Relaxed surfaces of TaW7 (Im-3m)

Miller indices refer to the conventional cell with roughly a = 6.4 Å. A slab's termination, or an adsorbate's site, needn't be the most stable one. Unless it was free, the lattice is the bulk crystal's, which may come from another functional.

A (211) slab (4 Ta and 28 W atoms), relaxed in RPBE with the first 16 atoms held:
32
Lattice="5.559 0 0 0 9.0779 0 0 0 24.0719" pbc="T T F"
W 2.654 2.338 6.379
W 5.448 2.281 6.392
W 2.654 6.74 6.379
W 5.448 6.797 6.392
W 0.908 0 7.503
Ta 3.681 0 7.464
W 0.872 4.539 7.489
W 3.664 4.539 7.526
W 1.853 2.269 8.821
W 4.633 2.269 8.821
W 1.853 6.808 8.821
W 4.633 6.808 8.821
W 0 0 10.131
W 2.78 0 10.131
Ta 0 4.539 10.131
W 2.78 4.539 10.131
W 0.904 2.272 11.474
W 3.685 2.271 11.477
W 0.904 6.806 11.474
W 3.685 6.807 11.477
Ta 1.822 0 12.763
W 4.604 0 12.764
W 1.829 4.539 12.774
W 4.595 4.539 12.77
W 0.007 2.267 14.086
W 2.79 2.256 14.09
W 0.007 6.811 14.086
W 2.79 6.822 14.09
W 0.961 0 15.244
W 3.793 0 15.202
W 1.011 4.539 15.191
Ta 3.791 4.539 15.297

A (211) slab with CO added as an adsorbate (1 C, 1 O, 8 Ta and 56 W atoms), relaxed in RPBE with the first 32 atoms held:
66
Lattice="5.559 9.0779 0 -5.559 9.0779 0 0 0 24.0719" pbc="T T F"
Ta -1.738 4.539 6.298
W -4.573 9.078 6.346
W 0.986 9.078 6.346
Ta -1.738 13.617 6.298
W 1.039 4.539 6.403
W -1.741 9.078 6.387
W 3.818 9.078 6.387
W 1.039 13.617 6.403
W 0.034 2.265 7.508
W -2.742 6.82 7.506
W 0.034 6.812 7.508
W 2.817 6.82 7.506
W -2.742 11.336 7.506
W 0.034 11.343 7.508
W 2.817 11.336 7.506
W 0.034 15.89 7.508
W -0.927 4.539 8.821
W 1.853 4.539 8.821
Ta -3.706 9.078 8.821
W -0.927 9.078 8.821
Ta 1.853 9.078 8.821
W 4.633 9.078 8.821
W -0.927 13.617 8.821
W 1.853 13.617 8.821
W 0.927 2.269 10.131
W -1.853 6.808 10.131
W 0.927 6.808 10.131
W 3.706 6.808 10.131
W -1.853 11.347 10.131
W 0.927 11.347 10.131
W 3.706 11.347 10.131
W 0.927 15.886 10.131
W -2.765 4.538 11.476
Ta 0.019 4.546 11.462
W -5.54 9.085 11.477
W -2.756 9.08 11.476
W 0.02 9.069 11.485
W 2.804 9.076 11.473
W -2.766 13.615 11.476
Ta 0.012 13.611 11.451
W -3.698 6.808 12.717
W -0.887 2.267 12.765
W -0.907 6.815 12.777
W 1.89 6.806 12.78
W -3.665 11.343 12.763
W -0.885 11.323 12.766
W 1.893 11.353 12.761
W -0.893 15.898 12.758
W -1.852 4.547 14.067
W 0.923 4.546 14.108
W -4.62 9.066 14.091
W 0.952 9.064 14.097
Ta 3.72 9.089 14.125
W -1.852 13.606 14.064
W 0.913 13.631 14.089
Ta -1.849 9.066 14.159
W -0.075 2.285 15.19
W 2.752 6.741 15.226
W -2.87 11.412 15.206
W -0.073 11.362 15.187
W 2.686 11.433 15.205
W -0.093 15.867 15.21
W -2.937 6.718 15.276
W 0.032 6.806 15.268
C -1.61 7.249 16.684
O -0.593 7.304 17.395

A (211) slab with CO added as an adsorbate (1 C, 1 O, 8 Ta and 56 W atoms), relaxed in RPBE with the first 32 atoms held:
66
Lattice="5.559 9.0779 0 -5.559 9.0779 0 0 0 24.0719" pbc="T T F"
W -0.111 2.281 6.392
W -2.905 6.74 6.379
W 2.654 6.74 6.379
W -0.111 6.797 6.392
W -2.905 11.416 6.379
W -0.111 11.359 6.392
W 2.654 11.416 6.379
W -0.111 15.875 6.392
W -1.895 4.539 7.526
W 0.872 4.539 7.489
W -4.651 9.078 7.503
Ta -1.878 9.078 7.464
W 0.908 9.078 7.503
Ta 3.681 9.078 7.464
W -1.895 13.617 7.526
W 0.872 13.617 7.489
W -0.927 2.269 8.821
W -3.706 6.808 8.821
W -0.927 6.808 8.821
W 1.853 6.808 8.821
W -3.706 11.347 8.821
W -0.927 11.347 8.821
W 1.853 11.347 8.821
W -0.927 15.886 8.821
W 0 0 10.131
W -2.78 4.539 10.131
Ta 0 4.539 10.131
W 2.78 4.539 10.131
W -2.78 9.078 10.131
W 0 9.078 10.131
W 2.78 9.078 10.131
Ta 0 13.617 10.131
W 0.913 2.272 11.467
W -1.873 6.799 11.48
W 0.9 6.808 11.474
W 3.684 6.813 11.481
W -1.874 11.347 11.475
W 0.905 11.349 11.475
W 3.682 11.357 11.461
W 0.901 15.884 11.475
Ta -3.729 9.063 12.749
W -0.969 4.532 12.76
W 1.838 4.553 12.758
W -0.959 9.069 12.762
Ta 1.815 9.058 12.773
W 4.604 9.089 12.752
W -0.962 13.624 12.77
W 1.828 13.637 12.78
W 0.053 2.275 14.033
W -2.777 6.812 14.12
W -0.038 6.79 14.096
W 2.779 6.805 14.108
W -2.763 11.341 14.077
W 0.003 11.341 14.078
W 2.773 11.355 14.065
W -0.021 15.913 14.094
W 1.022 4.541 15.162
W 0.919 9.048 15.237
W -4.565 9.079 15.233
W -1.787 9.08 15.207
W 0.979 13.649 15.173
W 3.798 9.222 15.26
Ta -1.764 13.613 15.309
Ta -1.763 4.375 15.439
C 3.819 11.104 16.108
O -1.647 2.959 17.013
